Relaxed structures: I4/mmm Ca2ZnN2(001) on R-3 MgTiO3(0001)

5 cells of Ca2ZnN2(001) on 3 of MgTiO3(0001), with [1-10] along [1-210]; the film is strained by +4.0% and +0.1% in the plane and −0.6% along its normal. The learned potential PET-MAD placed the film on the substrate, for up to three pairs of terminations. DFT then relaxed up to 6 Å on each side of the interface, with the rest of the substrate held and the rest of the film rigid, and the same atoms of each slab alone.

The interface (40 Ca, 24 Mg, 40 N, 72 O, 24 Ti and 20 Zn atoms), relaxed in r2SCAN+rVV10:
220
Lattice="5.0446 0 0 -2.5223 13.1062 0 0 0 56" pbc="T T F"
Mg 2.52 4.367 7.207
Mg -0.003 8.736 7.207
Mg 2.519 13.105 7.207
O 1.862 0.048 7.536
O 4.069 1.589 7.535
O 1.63 2.729 7.538
O -0.661 4.417 7.536
O 1.547 5.957 7.535
O -0.892 7.098 7.538
O 1.862 8.786 7.536
O -0.976 10.326 7.535
O 1.63 11.467 7.538
Ti -0.003 2.912 8.36
Ti 2.519 7.28 8.36
Ti -0.003 11.649 8.36
Ti 2.519 1.456 8.869
Ti -0.003 5.825 8.869
Ti 2.519 10.193 8.869
O 0.848 1.591 9.734
O 3.476 2.838 9.733
O 0.72 4.308 9.733
O 3.37 5.959 9.734
O 0.954 7.207 9.733
O 3.242 8.677 9.733
O 0.847 10.328 9.734
O -1.569 11.576 9.733
O 0.72 13.045 9.733
Mg 0 0.001 10.685
Mg 2.522 4.369 10.685
Mg 0 8.738 10.685
Mg 0 2.913 11.227
Mg 2.522 7.282 11.227
Mg 0 11.651 11.227
O 1.538 0.084 12.15
O 4.203 1.29 12.15
O 1.826 2.995 12.15
O 4.061 4.453 12.15
O 1.681 5.659 12.15
O -0.697 7.363 12.15
O 1.538 8.821 12.15
O -0.842 10.028 12.15
O 1.826 11.732 12.15
Ti 2.522 1.456 12.952
Ti 0 5.825 12.952
Ti 2.522 10.194 12.952
Ti 0 0 13.566
Ti 2.522 4.369 13.566
Ti 0 8.738 13.566
O 3.364 0.166 14.368
O 0.984 1.372 14.368
O 3.219 2.83 14.368
O 0.842 4.535 14.368
O 3.506 5.741 14.368
O 0.697 7.199 14.368
O -1.68 8.903 14.368
O 0.984 10.11 14.368
O -1.826 11.568 14.368
Mg 0 2.913 15.264
Mg 2.522 7.281 15.264
Mg 0 11.65 15.264
Mg 2.522 1.456 15.856
Mg 0 5.825 15.856
Mg 2.522 10.194 15.856
O 4.348 1.538 16.752
O 1.538 2.996 16.752
O 4.203 4.203 16.752
O 1.826 5.907 16.752
O -0.984 7.365 16.752
O 1.681 8.572 16.752
O -0.697 10.276 16.752
O 1.538 11.734 16.752
O -0.842 12.94 16.752
Ti 0 0 17.554
Ti 2.522 4.369 17.554
Ti 0 8.738 17.554
Ti 0 2.913 18.168
Ti 2.522 7.281 18.168
Ti 0 11.65 18.168
O 0.697 1.374 18.97
O 3.364 3.078 18.97
O 0.984 4.285 18.97
O 3.219 5.743 18.97
O 0.842 7.447 18.97
O -1.538 8.654 18.97
O 0.697 10.112 18.97
O -1.681 11.816 18.97
O 0.984 13.022 18.97
Mg 2.528 1.458 19.82
Mg 0.015 5.818 19.918
Mg 2.502 10.194 19.936
Mg -0.018 8.736 20.304
Mg 2.531 4.389 20.459
Mg -2.512 13.081 20.456
O 4.128 1.543 21.32
O 1.707 2.769 21.33
O 1.853 0.035 21.36
O -0.69 4.47 21.397
O 1.534 5.915 21.407
O 1.648 11.485 21.414
O -0.847 7.242 21.52
O 1.642 8.777 21.498
O -0.942 10.183 21.503
Ti 0.024 2.909 22.217
Ti 2.445 7.226 22.369
Ti 0.014 11.688 22.373
Ti 2.554 1.459 22.629
Ti 2.508 10.236 22.846
Ti -0.081 5.782 22.864
Mg -0.022 8.736 22.858
O 0.996 1.725 23.536
O 3.603 2.685 23.531
O 0.635 4.309 23.649
O 3.271 5.828 23.619
O 0.909 7.179 23.631
O 3.229 8.706 23.606
O 0.841 10.325 23.633
O -1.699 11.66 23.643
O 0.633 13.07 23.624
Mg 4.979 0.3 24.262
Mg 2.453 4.027 24.27
Ca 2.39 6.472 25.942
Ca 2.441 0.325 26.024
Ca -0.074 3.87 26.011
Ca -0.135 8.707 26.049
Ca 2.4 10.99 26.091
N 4.939 0.451 26.243
N 2.423 3.824 26.24
N -0.123 6.23 26.415
N 2.376 8.712 26.493
N -0.126 11.148 26.489
Zn -0.099 0.693 28.06
Zn 2.427 3.582 28.053
Zn -0.119 6.142 28.215
Zn 2.392 8.679 28.282
Zn -0.117 11.213 28.278
N -0.106 0.82 29.883
N 2.417 3.427 29.879
N -0.109 6.051 30.034
Ca -0.107 3.442 30.149
N 2.414 8.672 30.083
N -0.108 11.301 30.08
Ca 2.415 0.813 30.153
Ca 2.412 6.069 30.19
Ca -0.112 8.669 30.227
Ca 2.413 11.281 30.211
Ca -0.108 0.813 32.357
Ca 2.414 3.434 32.357
Ca -0.108 6.055 32.357
Ca 2.414 8.676 32.357
Ca -0.108 11.298 32.357
N 2.414 0.812 32.558
N -0.108 3.433 32.558
N 2.414 6.054 32.558
N -0.108 8.676 32.558
N 2.414 11.297 32.558
Zn 2.414 0.812 34.382
Zn -0.109 3.433 34.382
Zn 2.414 6.054 34.382
Zn -0.109 8.675 34.382
Zn 2.414 11.297 34.382
N 2.414 0.813 36.206
N -0.108 3.434 36.206
N 2.414 6.055 36.206
N -0.108 8.677 36.206
N 2.414 11.298 36.206
Ca -0.108 0.813 36.408
Ca 2.414 3.434 36.408
Ca -0.108 6.055 36.408
Ca 2.414 8.677 36.408
Ca -0.108 11.298 36.408
Ca 2.414 0.813 38.583
Ca -0.108 3.434 38.583
Ca 2.414 6.055 38.583
Ca -0.108 8.676 38.583
Ca 2.414 11.298 38.583
N -0.108 0.812 38.784
N 2.414 3.433 38.784
N -0.108 6.054 38.784
N 2.414 8.676 38.784
N -0.108 11.297 38.784
Zn -0.109 0.812 40.608
Zn 2.414 3.433 40.608
Zn -0.109 6.054 40.608
Zn 2.414 8.675 40.608
Zn -0.109 11.297 40.608
N -0.108 0.813 42.432
N 2.414 3.434 42.432
N -0.108 6.055 42.432
N 2.414 8.677 42.432
N -0.108 11.298 42.432
Ca 2.414 0.813 42.634
Ca -0.108 3.434 42.634
Ca 2.414 6.055 42.634
Ca -0.108 8.677 42.634
Ca 2.414 11.298 42.634
Ca -0.108 0.813 44.781
Ca 2.415 3.434 44.781
Ca -0.108 6.055 44.781
Ca 2.415 8.677 44.781
Ca -0.108 11.298 44.781
N 2.417 0.809 44.978
N -0.106 3.43 44.978
N 2.417 6.051 44.978
N -0.106 8.673 44.978
N 2.417 11.294 44.978
Zn 2.418 0.815 46.798
Zn -0.104 3.436 46.798
Zn 2.418 6.058 46.798
Zn -0.104 8.679 46.798
Zn 2.418 11.3 46.798
N 2.419 0.818 48.623
N -0.103 3.439 48.623
N 2.419 6.06 48.623
N -0.103 8.682 48.623
N 2.419 11.303 48.623
Ca -0.101 0.819 48.843
Ca 2.421 3.44 48.843
Ca -0.101 6.061 48.843
Ca 2.421 8.683 48.843
Ca -0.101 11.304 48.843

The strained slab of I4/mmm Ca2ZnN2(001) alone (40 Ca, 40 N and 20 Zn atoms), relaxed in r2SCAN+rVV10:
100
Lattice="5.0446 0 0 -2.5223 13.1062 0 0 0 35.84" pbc="T T F"
Ca 2.433 0.799 6.588
Ca -0.089 3.42 6.588
Ca 2.433 6.041 6.588
Ca -0.089 8.662 6.588
Ca 2.433 11.284 6.588
N -0.09 0.799 6.779
N 2.433 3.421 6.779
N -0.09 6.042 6.779
N 2.433 8.663 6.779
N -0.09 11.284 6.779
Zn -0.089 0.797 8.604
Zn 2.433 3.418 8.604
Zn -0.089 6.039 8.604
Zn 2.433 8.661 8.604
Zn -0.09 11.282 8.604
N -0.09 0.794 10.423
N 2.433 3.416 10.423
N -0.09 6.037 10.423
N 2.433 8.658 10.423
N -0.09 11.279 10.423
Ca 2.432 0.796 10.629
Ca -0.09 3.417 10.629
Ca 2.432 6.038 10.629
Ca -0.09 8.659 10.629
Ca 2.432 11.281 10.629
Ca -0.09 0.795 12.782
Ca 2.432 3.417 12.782
Ca -0.09 6.038 12.782
Ca 2.432 8.659 12.782
Ca -0.09 11.281 12.782
N 2.432 0.795 12.983
N -0.09 3.416 12.983
N 2.432 6.037 12.983
N -0.09 8.659 12.983
N 2.432 11.28 12.983
Zn 2.432 0.795 14.807
Zn -0.09 3.416 14.807
Zn 2.432 6.037 14.807
Zn -0.09 8.658 14.807
Zn 2.432 11.28 14.807
N 2.433 0.796 16.632
N -0.09 3.417 16.632
N 2.433 6.038 16.632
N -0.09 8.659 16.632
N 2.433 11.281 16.632
Ca -0.09 0.796 16.833
Ca 2.433 3.417 16.833
Ca -0.09 6.038 16.833
Ca 2.433 8.659 16.833
Ca -0.09 11.281 16.833
Ca 2.432 0.795 19.008
Ca -0.09 3.417 19.008
Ca 2.432 6.038 19.008
Ca -0.09 8.659 19.008
Ca 2.432 11.281 19.008
N -0.09 0.795 19.209
N 2.432 3.416 19.209
N -0.09 6.037 19.209
N 2.432 8.659 19.209
N -0.09 11.28 19.209
Zn -0.09 0.795 21.033
Zn 2.432 3.416 21.033
Zn -0.09 6.037 21.033
Zn 2.432 8.658 21.033
Zn -0.09 11.28 21.033
N -0.09 0.796 22.857
N 2.433 3.417 22.857
N -0.09 6.038 22.857
N 2.433 8.659 22.857
N -0.09 11.281 22.857
Ca 2.433 0.796 23.059
Ca -0.09 3.417 23.059
Ca 2.433 6.038 23.059
Ca -0.09 8.659 23.059
Ca 2.433 11.281 23.059
Ca -0.089 0.796 25.206
Ca 2.433 3.417 25.206
Ca -0.089 6.038 25.206
Ca 2.433 8.659 25.206
Ca -0.089 11.281 25.206
N 2.435 0.792 25.404
N -0.087 3.413 25.404
N 2.435 6.034 25.404
N -0.087 8.656 25.404
N 2.435 11.277 25.404
Zn 2.436 0.798 27.223
Zn -0.086 3.419 27.223
Zn 2.436 6.041 27.223
Zn -0.086 8.662 27.223
Zn 2.436 11.283 27.223
N 2.437 0.801 29.048
N -0.085 3.422 29.048
N 2.437 6.043 29.048
N -0.085 8.665 29.048
N 2.437 11.286 29.048
Ca -0.083 0.802 29.268
Ca 2.439 3.423 29.268
Ca -0.083 6.044 29.268
Ca 2.439 8.666 29.268
Ca -0.083 11.287 29.268
